Relaxed structures: amorphous SiO2/HfO2 with an oxide layer of 50% Al and 50% Th

Each slab has the added oxide between SiO2 below and HfO2 above. Learned potentials melted, quenched and relaxed it. DFT then relaxed only its middle, for up to 12 steps.

A slab (Al4Hf24O110Si24Th4), relaxed in r2SCAN:
166
Lattice="10.5 0 0 0 10.5 0 0 0 29" pbc="T T F"
O 9.397 2.346 5.152
O 0.727 4.237 5.185
O 8.346 4.826 5.159
O 1.41 1.772 5.621
Si 9.644 3.925 5.553
O 10.32 10.194 5.642
O 3.377 3.662 5.829
O 6.551 6.678 5.765
Si 10.37 1.303 5.938
Si 1.814 3.294 6.032
O 2.364 9.515 6.146
Si 7.235 5.285 6.275
O 6.019 4.172 6.42
O 4.699 8.564 6.37
Si 0.819 9.331 6.597
O 4.219 6.012 6.69
Si 4.443 4.417 6.813
Si 5.361 7.169 6.757
O 0.429 7.787 6.926
O 9.6 4.135 7.14
Si 3.451 9.07 7.275
O 9.992 1.498 7.519
O 1.483 3.366 7.63
O 7.773 5.666 7.785
O 2.749 7.837 8.112
O 0.869 9.965 8.097
O 4.112 3.984 8.337
Si 0.24 4.218 8.259
Si 1.226 7.245 8.274
O 5.928 7.349 8.285
O 4.053 10.207 8.277
O 0.948 5.666 8.37
Si 10.428 0.563 8.772
Si 7.369 6.858 8.807
O 8.195 8.25 8.806
O 9.072 0.067 9.448
O 6.462 10.382 9.367
Si 4.869 0.108 9.596
O 10.128 3.769 9.629
Si 4.601 3.317 9.724
Si 7.844 9.58 9.728
O 4.446 1.69 9.781
O 0.781 7.751 9.783
O 0.808 1.28 9.917
O 6.19 3.555 9.98
O 7.381 6.241 10.302
O 4.407 9.529 10.74
O 3.822 4.176 10.939
O 8.377 2.684 11.219
Si 9.708 3.608 11.158
O 7.79 9.095 11.238
Si 1.129 7.492 11.344
Si 6.833 3.093 11.409
Si 1.063 1.469 11.515
O 1.802 5.993 11.5
O 9.315 5.079 11.713
O 4.249 6.84 11.662
Si 7.818 5.714 11.751
Si 3.93 8.457 11.844
O 2.614 1.587 11.854
Si 3.314 5.474 11.87
O 0.397 2.916 11.966
O 2.289 8.511 11.965
O 5.923 2.046 12.148
O 6.848 4.515 12.318
O 10.355 7.844 12.274
O 0.338 0.308 12.355
Al 8.643 8.307 12.475
O 7.756 6.821 12.906
O 4.619 8.952 13.23
Th 4.037 2.419 13.29
O 3.37 4.827 13.37
O 8.759 9.287 13.893
Th 0.546 9.764 14.218
O 2.867 0.158 14.271
Si 4.348 9.979 14.454
O 5.304 0.789 14.615
O 5.628 3.436 14.826
Th 6.953 5.321 15.087
O 0.499 1.264 15.233
O 2.938 2.651 15.34
O 8.305 2.739 15.412
Al 7.936 9.105 15.405
O 9.03 5.869 15.534
O 6.766 7.826 15.53
O 1.238 6.34 15.598
O 4.886 5.988 15.75
O 4.254 9.201 15.84
Th 2.945 4.784 15.893
Hf 6.574 2.049 16.019
Al 9.949 2.422 16.032
O 7.33 0.066 16.183
Si 10.435 5.588 16.208
O 0.298 4.002 16.28
Hf 2.442 0.909 16.4
O 9.403 9.162 16.415
O 1.473 9.57 16.415
Hf 5.146 7.753 16.816
O 6.601 3.992 17.201
O 9.629 1.578 17.584
O 4.098 0.998 17.675
Hf 0.375 8.365 17.708
O 1.675 1.935 17.839
O 10.462 6.256 17.756
O 3.696 3.859 17.922
O 3.728 6.506 17.865
O 6.633 6.679 17.885
Hf 8.438 10.453 18.001
O 6.76 1.451 18.091
Hf 5.301 5.022 18.413
O 4.559 8.886 18.518
Al 5.343 0.034 18.633
O 9.356 8.862 18.904
O 6.858 9.498 18.883
O 1.791 8.714 18.971
Hf 3.373 2.258 19.295
Hf 0.169 2.099 19.36
O 9.105 3.692 19.418
O 1.258 3.748 19.526
Hf 3.282 7.617 19.537
Hf 7.341 2.708 19.586
Hf 0.024 5.288 19.608
Hf 7.249 7.591 19.564
O 5.592 3.681 19.787
O 8.738 1.095 19.933
O 5.008 1.04 20.027
O 1.759 6.268 20.047
O 8.724 6.318 20.033
O 5.364 6.523 20.024
O 1.832 1.13 20.081
O 0.015 2.357 21.653
O 3.521 2.354 21.651
O 7.021 2.355 21.652
O 0.013 7.609 21.665
O 3.52 7.605 21.663
O 7.021 7.607 21.664
O 3.522 10.327 21.848
O 0.023 5.082 21.859
O 3.523 5.08 21.855
O 7.024 5.08 21.856
O 0.021 10.329 21.852
O 7.023 10.327 21.852
Hf 1.772 0.943 22.134
Hf 5.274 0.942 22.134
Hf 8.771 0.945 22.137
Hf 1.772 6.195 22.148
Hf 5.274 6.194 22.148
Hf 8.772 6.198 22.151
Hf 0.023 3.606 23.24
Hf 3.523 3.605 23.237
Hf 7.024 3.604 23.239
Hf 0.021 8.862 23.247
Hf 3.522 8.861 23.243
Hf 7.022 8.86 23.246
O 1.771 2.312 23.605
O 5.272 2.311 23.606
O 8.771 2.312 23.612
O 1.769 7.566 23.618
O 5.271 7.565 23.62
O 8.769 7.566 23.626
O 1.776 4.753 23.671
O 5.273 4.751 23.67
O 8.774 4.753 23.672
O 1.773 10.008 23.665
O 5.271 10.007 23.666
O 8.772 10.009 23.668

A slab (Al4Hf24O110Si24Th4), relaxed in r2SCAN:
166
Lattice="10.5 0 0 0 10.5 0 0 0 29" pbc="T T F"
O 9.19 0.723 5.175
O 6.332 1.3 5.155
O 3.861 0.31 5.318
O 1.359 10.039 5.401
O 3.289 8.157 5.582
O 3.444 5.372 5.734
Si 7.74 1.018 5.929
Si 10.483 0.13 6.046
Si 4.929 1.329 6.008
Si 2.856 9.693 5.964
O 4.402 2.863 6.088
Si 3.821 6.833 6.361
O 5.456 6.79 6.378
O 7.414 4.981 6.648
O 1.947 3.514 6.734
Si 3.469 4.04 6.684
O 8.003 7.577 6.744
O 7.447 10.14 6.711
O 0.426 1.409 6.917
O 7.867 2.301 6.916
O 9.841 3.925 6.882
O 9.927 9.384 6.92
Si 6.879 6.454 7.072
Si 0.567 2.962 7.308
Si 8.284 3.799 7.343
Si 8.409 9.022 7.349
O 5.157 0.792 7.542
O 3.045 9.826 7.594
O 3.082 6.84 7.839
O 3.98 4.497 8.189
O 5.314 8.679 8.362
Si 4.472 10.071 8.368
O 6.716 6.516 8.692
O 0.556 2.949 8.926
O 8.104 3.951 8.935
O 8.279 9.181 8.941
Si 3.46 5.823 9.032
Si 5.763 7.546 9.489
O 10.379 0.217 9.663
O 2.29 1.277 9.858
Si 0.722 1.637 9.941
O 4.409 0.021 9.954
O 2.22 5.584 10.006
O 4.523 6.628 9.962
Si 9.071 9.881 10.171
Si 7.779 4.436 10.42
O 8.316 5.923 10.703
O 8.133 0.529 10.841
Si 3.564 1.131 10.82
O 6.602 7.987 10.798
O 6.241 4.273 10.893
O 4.296 2.567 11.021
O 9.16 8.566 11.167
O 8.533 3.247 11.321
O 0.401 2.06 11.435
Si 8.02 7.377 11.378
Si 1.819 5.734 11.571
O 0.252 5.445 11.687
Si 8.026 1.761 11.856
Si 5.491 3.227 11.896
O 6.47 1.947 12.223
O 2.256 7.186 12.248
O 3.207 0.694 12.363
O 2.548 4.575 12.444
Th 10.487 3.636 12.92
O 7.836 7.061 12.941
O 8.825 1.462 13.244
O 5.187 3.921 13.326
Si 2.78 7.587 13.717
O 3.877 8.775 13.718
Si 2.507 0.965 13.802
O 1.264 10.431 13.934
O 1.882 2.446 14.008
O 8.537 4.006 14.129
O 6.91 9.468 14.064
Al 8.112 8.017 14.336
O 9.431 9.254 14.256
O 0.842 5.09 14.443
Th 3.268 4.282 14.551
O 3.493 6.442 14.587
Al 5.375 8.731 14.562
O 1.431 7.968 14.703
Hf 7.903 0.532 14.768
Si 0.463 9.323 14.751
O 3.523 0.85 15.103
Th 7.229 5.026 15.298
O 6.319 7.346 15.251
O 8.949 6.872 15.418
O 6.375 1.502 15.527
Hf 0.101 5.862 16.025
O 5.245 4.216 16.234
O 5.177 9.348 16.248
O 0.455 9.59 16.356
O 8.541 0.038 16.544
Hf 4.885 0.825 16.561
O 1.942 4.872 16.661
O 9.363 4.594 16.837
Al 5.947 7.747 17.011
O 6.549 6.018 17.593
Th 2.263 8.754 17.588
O 0.29 7.342 17.694
O 3.947 2.505 17.809
O 4.266 7.501 17.79
O 7.481 8.3 17.905
Hf 9.294 9.336 17.866
O 0.295 2.522 18.004
O 7.474 3.258 18.211
Hf 2.078 3.699 18.166
Hf 5.551 4.194 18.227
O 3.409 10.479 18.241
O 5.868 0.734 18.502
Al 9.36 3.934 18.51
O 0.696 9.958 18.841
O 3.618 4.833 18.904
O 8.857 0.322 19.215
O 0.736 4.761 19.176
Hf 7.369 1.684 19.442
O 8.896 5.492 19.372
Hf 7.36 6.828 19.442
Hf 0.235 1.278 19.525
Hf 4.053 1.371 19.506
Hf 0.177 6.599 19.583
Hf 4.154 6.641 19.618
O 2.185 7.573 19.786
O 2.183 2.254 19.922
O 5.841 5.447 19.856
O 5.575 2.706 20.04
O 9.214 2.754 20.019
O 9.164 7.989 19.975
O 5.666 7.981 20.089
O 0.406 1.491 21.665
O 3.902 1.492 21.667
O 7.405 1.491 21.666
O 0.406 6.742 21.669
O 3.903 6.741 21.67
O 7.402 6.743 21.67
O 0.403 4.013 21.858
O 3.904 4.014 21.862
O 7.404 4.014 21.86
O 0.403 9.263 21.86
O 3.907 9.266 21.859
O 7.403 9.263 21.863
Hf 2.153 2.895 22.151
Hf 5.653 2.896 22.151
Hf 9.154 2.895 22.15
Hf 2.155 8.146 22.153
Hf 5.652 8.144 22.156
Hf 9.154 8.145 22.154
Hf 0.404 0.23 23.247
Hf 3.905 0.23 23.248
Hf 7.404 0.229 23.249
Hf 0.404 5.479 23.248
Hf 7.404 5.479 23.249
Hf 3.903 5.479 23.251
O 2.152 1.519 23.623
O 5.655 1.514 23.618
O 9.153 1.515 23.619
O 2.154 6.77 23.626
O 5.651 6.765 23.625
O 9.154 6.766 23.623
O 2.151 4.328 23.677
O 5.655 4.324 23.68
O 9.154 4.326 23.678
O 2.155 9.58 23.676
O 5.653 9.573 23.685
O 9.155 9.576 23.681

A slab (Al4Hf24O110Si24Th4), relaxed in r2SCAN:
166
Lattice="10.5 0 0 0 10.5 0 0 0 29" pbc="T T F"
O 3.067 4.83 5.221
O 5.625 4.54 5.34
O 4.667 7.1 5.289
O 2.52 8.545 5.416
O 5.421 1.825 5.601
O 1.335 2.779 5.63
Si 4.436 5.567 5.734
O 4.965 9.688 5.733
O 0.708 10.421 5.673
O 0.04 7.7 5.75
O 9.241 5.176 5.861
Si 4.02 8.399 6.025
O 3.071 0.876 6.122
O 7.597 3.036 6.099
Si 1.106 8.886 6.133
Si 1.522 1.25 6.236
Si 5.995 3.208 6.205
Si 2.011 4.146 6.263
Si 4.64 0.647 6.367
Si 10.241 6.297 6.528
O 1.077 5.396 6.716
Si 8.636 4.002 6.83
O 4.352 5.691 7.355
O 9.753 3.099 7.571
O 2.792 3.655 7.616
O 5.402 3.393 7.73
O 3.855 8.33 7.655
O 1.115 1.322 7.781
O 1.316 8.785 7.76
O 9.558 6.74 7.948
O 5.012 0.699 7.951
O 7.817 4.798 7.987
Si 4.153 4.334 8.214
Si 10.461 2.067 8.589
Si 2.661 8.774 8.677
Si 8.626 5.834 8.916
O 9.164 1.11 9.049
Si 4.185 0.71 9.349
O 2.908 10.251 9.251
O 7.56 6.86 9.557
O 3.672 2.153 9.842
O 4.278 4.592 9.781
O 2.598 7.763 9.911
O 0.547 2.54 10.027
O 8.213 9.375 10.031
O 9.566 5.302 10.137
Si 8.686 0.363 10.398
O 5.167 0.171 10.517
Si 7.846 7.954 10.689
Si 4.223 3.346 10.829
O 10 0.461 11.424
O 7.497 0.903 11.356
O 5.656 2.687 11.402
O 9.341 7.614 11.415
Si 0.007 2.117 11.529
Si 10.15 6.104 11.452
O 1.255 6.266 11.47
Si 2.469 7.41 11.493
Si 5.924 1.07 11.616
O 6.191 5.372 11.615
O 6.567 7.988 11.677
O 9.154 2.914 11.819
O 3.303 3.75 12.023
O 3.987 7.017 12.019
Si 5.603 6.732 12.247
O 1.779 8.608 12.348
O 1.086 2.155 12.679
Th 7.712 4.22 12.842
O 9.536 5.5 12.784
O 5.499 0.638 13.103
Al 2.384 3.121 13.337
Th 10.38 9.102 13.344
O 6.072 6.55 13.803
O 3.472 2.07 14.225
O 1.958 4.483 14.33
Si 4.49 0.854 14.386
O 7.512 2.932 14.566
O 0.767 7.275 14.683
O 8.826 7.801 14.767
O 3.849 9.986 14.876
O 0.774 10.191 14.951
O 8.624 10.345 15.098
O 3.796 7.075 15.331
Al 5.475 6.593 15.411
Si 9.911 6.721 15.401
O 9.337 5.207 15.497
O 5.518 1.419 15.567
Hf 7.592 1.396 15.821
Hf 2.832 5.293 15.794
O 4.981 4.892 15.896
Th 2.495 8.801 16.166
Al 0.024 0.63 16.266
O 9.515 2.128 16.37
O 6.489 7.473 16.615
Hf 8.385 8.833 16.575
Hf 4.965 3.03 16.762
O 2.937 3.456 16.795
O 9.881 7.289 16.965
Hf 8.982 4.036 17.099
O 1.979 6.511 17.111
O 1.576 0.546 17.212
O 6.98 2.862 17.308
O 7.222 10.429 17.38
O 9.825 10.011 17.462
O 0.248 4.609 17.877
O 3.75 9.058 17.895
O 4.268 1.374 17.999
O 7.579 5.289 18.085
Hf 2.416 2.125 18.221
Hf 6.627 7.059 18.595
O 4.755 3.949 18.666
Hf 0.68 6.734 18.653
O 8.194 8.259 18.688
O 0.507 2.003 18.918
O 1.107 8.589 18.916
O 8.888 3.281 19.197
Hf 0.486 10.438 19.19
Hf 4.301 10.237 19.298
Hf 7.481 10.073 19.375
O 5.843 8.809 19.512
Th 6.823 3.639 19.596
O 2.352 3.49 19.732
Hf 0.253 3.855 19.736
Al 3.611 4.758 19.785
O 2.455 0.561 19.862
O 6.008 0.952 19.941
O 9.807 5.893 19.941
O 2.352 6.027 19.891
O 9.204 0.444 20
O 5.717 5.88 19.984
O 0.586 4.738 21.59
O 4.083 4.736 21.591
O 7.583 4.737 21.59
O 0.585 9.988 21.588
O 4.083 9.986 21.589
O 7.585 9.987 21.587
O 0.586 2.015 21.783
O 4.086 2.014 21.784
O 7.585 2.014 21.782
O 0.586 7.264 21.784
O 4.085 7.263 21.786
O 7.586 7.263 21.782
Hf 2.335 0.901 22.073
Hf 5.834 0.901 22.072
Hf 9.335 0.901 22.071
Hf 5.835 6.15 22.075
Hf 2.334 6.15 22.075
Hf 9.336 6.15 22.074
Hf 0.586 3.486 23.172
Hf 4.085 3.486 23.174
Hf 7.585 3.486 23.173
Hf 0.586 8.738 23.173
Hf 4.086 8.736 23.174
Hf 7.586 8.736 23.17
O 2.332 4.781 23.55
O 5.835 4.782 23.549
O 9.335 4.779 23.546
O 2.333 10.031 23.547
O 5.836 10.032 23.546
O 9.334 10.03 23.544
O 2.336 2.339 23.597
O 5.835 2.34 23.597
O 9.335 2.339 23.596
O 2.335 7.59 23.599
O 5.837 7.591 23.596
O 9.335 7.589 23.598

A slab (Al4Hf24O110Si24Th4), relaxed in r2SCAN:
166
Lattice="10.5 0 0 0 10.5 0 0 0 29" pbc="T T F"
O 4.816 9.271 5.263
O 5.303 1.534 5.39
O 2.946 6.941 5.486
O 7.318 10.379 5.474
O 1.127 8.597 5.577
O 5.71 4.229 5.691
Si 5.718 0.02 5.837
O 1.994 0.681 5.907
O 5.503 6.865 5.971
Si 4.252 7.87 5.979
O 0.053 6.23 6.054
O 3.381 3.003 6.237
O 7.854 5.862 6.189
Si 1.434 7.113 6.172
O 9.991 10.393 6.181
O 0.699 2.908 6.347
Si 5.011 2.874 6.272
Si 1.025 9.971 6.406
Si 8.499 0.38 6.487
O 8.59 2.023 6.464
Si 6.28 5.552 6.478
Si 2.096 2.129 6.663
Si 9.253 5.872 7.021
Si 9.8 2.844 7.194
O 3.852 8.416 7.446
O 5.594 0.103 7.46
O 9.397 4.352 7.56
O 5.571 2.79 7.816
O 1.685 7.072 7.792
O 1.512 9.627 7.936
O 8.112 10.235 7.93
O 6.005 5.307 8.079
O 2.183 1.842 8.267
O 9.069 6.907 8.285
Si 2.499 8.381 8.328
O 10.091 1.973 8.53
Si 6.66 10.375 8.642
Si 5.738 3.947 8.955
Si 0.977 1.837 9.339
O 5.979 8.969 9.335
O 3.154 8.673 9.774
O 6.605 0.823 9.946
O 7.081 3.796 9.859
O 4.469 4.149 9.906
Si 9.494 7.238 9.851
O 9.747 8.863 9.905
O 4.711 6.738 10.082
O 1.005 0.474 10.162
O 1.04 3.188 10.219
Si 4.731 8.356 10.174
O 0.233 6.425 10.475
Si 4.194 5.447 10.865
O 8.246 6.906 10.908
Si 0.133 9.822 10.87
O 2.562 5.267 11.087
Si 7.392 3.424 11.381
Si 1.928 3.737 11.421
O 8.613 2.397 11.533
Al 6.323 0.804 11.651
O 1.097 8.808 11.651
O 4.861 8.792 11.739
O 2.991 2.637 11.788
O 9.82 0.114 11.986
O 6.057 2.635 11.956
Al 0.911 6.117 12.081
O 7.704 4.702 12.346
O 4.947 5.347 12.26
Si 8.297 6.26 12.39
O 4.754 0.628 12.537
O 0.954 4.313 12.594
Si 8.882 1.203 12.669
Al 4.418 2.395 12.684
O 7.473 0.46 12.867
O 9.807 6.207 13.033
Si 4.385 9.585 13.091
Si 1.507 8.645 13.209
O 1.902 7.06 13.261
O 2.795 9.608 13.413
O 7.455 6.922 13.597
O 9.536 1.951 13.932
O 4.242 3.431 14.037
O 0.216 8.904 14.142
Th 5.717 5.414 14.306
O 5.161 9.053 14.37
Th 10.366 3.853 14.696
O 4.127 6.427 15.214
Th 9.463 7.503 15.268
O 4.578 1.048 15.361
O 8.495 5 15.589
O 0.956 5.822 15.564
Al 2.469 6.774 15.688
Hf 3.73 2.688 15.827
O 1.805 3.355 15.78
O 7.9 8.851 16.02
O 2.067 8.432 16.131
O 5.355 3.935 16.191
Th 5.031 9.768 16.512
O 10.091 3.394 17.122
O 2.777 0.809 17.285
O 6.813 0.704 17.384
O 10.12 8.458 17.354
O 10.12 0.459 17.548
O 2.922 5.996 17.458
Hf 1.345 4.477 17.643
Hf 8.465 4.684 17.641
O 6.68 5.871 17.557
Hf 1.468 9.648 17.61
O 10.096 5.828 17.681
Hf 8.347 9.738 17.745
O 3.319 3.442 17.853
Hf 4.865 4.847 17.887
O 6.3 8.756 18.145
O 3.514 8.873 18.199
O 8.294 3.024 18.803
Hf 10.045 1.896 18.915
O 5.668 3.501 18.975
Hf 2.949 1.757 19.058
Hf 6.626 1.761 19.085
O 1.212 3.068 19.093
Hf 6.774 7.179 19.144
Hf 10.139 7.228 19.11
Hf 2.954 7.255 19.132
O 1.275 8.411 19.257
O 8.468 8.365 19.291
O 1.37 0.565 19.54
O 4.783 0.864 19.511
O 1.371 5.835 19.538
O 8.377 5.822 19.54
O 4.828 6.258 19.491
O 8.363 0.597 19.569
O 3.102 1.818 21.21
O 6.598 1.815 21.211
O 10.103 1.814 21.216
O 3.104 7.068 21.217
O 6.6 7.064 21.22
O 10.099 7.064 21.22
O 3.097 4.541 21.412
O 6.598 4.54 21.411
O 10.103 4.537 21.411
O 3.098 9.792 21.415
O 6.601 9.787 21.41
O 10.099 9.788 21.407
Hf 1.348 0.404 21.697
Hf 4.851 0.402 21.698
Hf 8.349 0.403 21.697
Hf 1.35 5.653 21.704
Hf 4.849 5.654 21.705
Hf 8.352 5.654 21.702
Hf 3.099 3.065 22.797
Hf 6.598 3.067 22.795
Hf 10.1 3.068 22.798
Hf 3.099 8.318 22.802
Hf 6.601 8.316 22.802
Hf 10.1 8.32 22.799
O 1.357 1.772 23.17
O 4.851 1.772 23.169
O 8.343 1.775 23.167
O 1.348 4.212 23.23
O 4.846 4.212 23.226
O 8.351 4.214 23.222
O 1.356 7.025 23.174
O 4.85 7.021 23.179
O 8.352 7.024 23.175
O 1.345 9.465 23.224
O 4.851 9.462 23.223
O 8.351 9.465 23.223

A slab (Al4Hf24O110Si24Th4), relaxed in r2SCAN:
166
Lattice="10.5 0 0 0 10.5 0 0 0 29" pbc="T T F"
O 3.835 1.949 5.199
O 5.42 7.312 5.197
O 4.566 9.791 5.281
O 4.214 4.76 5.446
O 7.179 9.641 5.359
O 2.009 0.063 5.632
O 2.869 7.014 5.736
O 0.617 8.298 5.689
O 9.753 10.49 5.691
Si 3.579 0.453 5.842
O 0.619 5.64 5.825
Si 5.799 8.831 5.764
Si 4.319 6.324 5.941
O 7.817 1.751 6.048
Si 3.627 3.347 6.045
Si 8.202 0.136 6.171
O 2.006 3.444 6.222
Si 0.658 9.84 6.187
O 9.778 3.491 6.333
Si 1.352 7.005 6.285
Si 0.667 4.243 6.655
Si 8.435 2.931 7.033
O 3.978 0.544 7.42
O 4.425 3.103 7.44
O 5.976 8.555 7.357
O 4.625 6.351 7.544
O 7.401 4.099 7.556
O 0.725 9.852 7.796
O 8.092 10.269 7.765
O 1.272 7.04 7.918
Si 4.677 1.736 8.279
O 0.771 4.534 8.253
O 8.822 2.155 8.399
Si 5.634 7.336 8.37
O 6.238 1.427 8.603
Si 7.788 0.97 8.814
O 6.863 6.361 8.819
Si 7.137 4.793 9.027
Si 1.28 5.844 9.061
Al 4.057 4.189 9.361
Si 0.912 9.737 9.414
O 2.771 5.302 9.545
O 5.726 4.283 9.645
O 4.763 7.904 9.578
O 3.909 2.306 9.662
O 2.219 8.806 9.819
O 8.47 4.658 9.907
O 10.031 9.05 9.921
O 1.082 0.683 10.105
O 0.146 6.248 10.139
O 8.164 0.445 10.28
O 4.247 10.373 10.339
O 7.409 8.454 10.438
Si 3.71 8.803 10.476
Si 8.65 9.418 10.668
Si 9.516 5.354 10.968
Si 4.156 1.292 11.099
O 0.053 4.189 11.486
O 5.561 1.803 11.625
Al 1.271 0.9 11.82
O 4.014 8.21 11.915
O 2.923 1.468 12.084
O 8.654 6.075 12.126
Th 6.281 7.698 12.241
O 8.933 9.327 12.289
O 1.045 9.869 12.564
O 6.996 3.772 12.708
O 0.283 1.957 12.885
Si 0.488 3.62 12.922
Si 6.329 2.35 12.976
Si 10.249 9.338 13.3
O 5.808 9.645 13.292
O 7.502 1.234 13.396
O 1.959 3.817 13.51
O 5.72 6.027 13.615
O 9.773 3.987 13.939
O 0.023 7.932 14.018
O 5.127 2.364 14.134
Th 7.833 5.222 14.288
O 2.415 6.82 14.346
O 7.565 7.987 14.282
O 9.637 10.375 14.415
Hf 7.526 9.953 14.524
Hf 9.273 1.978 14.673
Al 4.734 9.586 14.665
O 3.167 10.254 14.951
Th 2.611 2.288 15.118
O 7.675 3.095 15.094
Si 1.089 7.32 15.088
Th 4.144 5.896 15.276
O 4.799 8.082 15.592
O 5.857 0.02 15.686
O 0.267 2.575 15.875
O 0.328 6.142 15.861
Hf 6.107 2.166 16.016
O 8.135 0.905 16.109
O 5.845 4.466 16.13
O 2.513 4.369 16.167
O 1.569 8.459 16.18
Si 2.535 9.717 16.387
O 1.711 0.564 16.72
O 4.152 2.405 16.72
O 8.682 4.736 16.757
Hf 0.209 4.471 16.898
Hf 5.693 8.435 17.483
O 6.577 6.705 17.581
O 3.649 9.549 17.577
O 3.772 6.074 17.735
Hf 6.988 4.801 17.849
O 6.841 2.505 17.865
O 7.097 9.615 17.984
O 1.608 3.084 18.121
Hf 3.391 4.007 18.098
Hf 8.173 0.73 18.223
Hf 0.848 1.213 18.397
O 9.907 10.391 18.404
O 9.626 2.429 18.662
O 0.031 5.104 18.764
O 5.261 4.06 18.992
O 4.704 1.226 19.445
O 5.03 8.289 19.375
Al 5.932 2.467 19.575
Hf 3.823 10.043 19.647
Hf 3.73 6.671 19.663
O 2.11 0.753 19.813
O 7.83 4.545 19.796
Hf 9.703 3.86 19.924
O 2.746 4.867 19.867
O 2.52 8.172 19.923
O 7.324 1.361 19.977
O 0.629 2.944 21.526
O 5.875 2.96 21.524
O 0.633 6.447 21.527
O 5.878 6.45 21.525
O 5.877 9.948 21.517
O 0.626 9.953 21.52
O 3.154 2.954 21.724
O 8.403 2.954 21.719
O 8.409 6.448 21.714
O 3.157 6.451 21.72
O 8.4 9.949 21.724
O 3.154 9.953 21.712
Hf 2.038 1.202 22.006
Hf 7.291 1.202 22.006
Hf 2.041 4.702 22.012
Hf 7.287 4.702 22.009
Hf 2.041 8.203 22.004
Hf 7.29 8.197 22.006
Hf 9.875 2.949 23.108
Hf 4.625 2.954 23.11
Hf 9.874 6.448 23.107
Hf 4.626 6.453 23.11
Hf 9.877 9.949 23.105
Hf 4.624 9.952 23.1
O 0.668 1.197 23.48
O 3.477 1.2 23.531
O 5.917 1.204 23.473
O 8.728 1.203 23.533
O 0.667 4.698 23.482
O 3.477 4.705 23.541
O 5.918 4.705 23.484
O 8.727 4.702 23.536
O 0.668 8.204 23.474
O 3.478 8.206 23.531
O 5.918 8.203 23.477
O 8.728 8.195 23.533
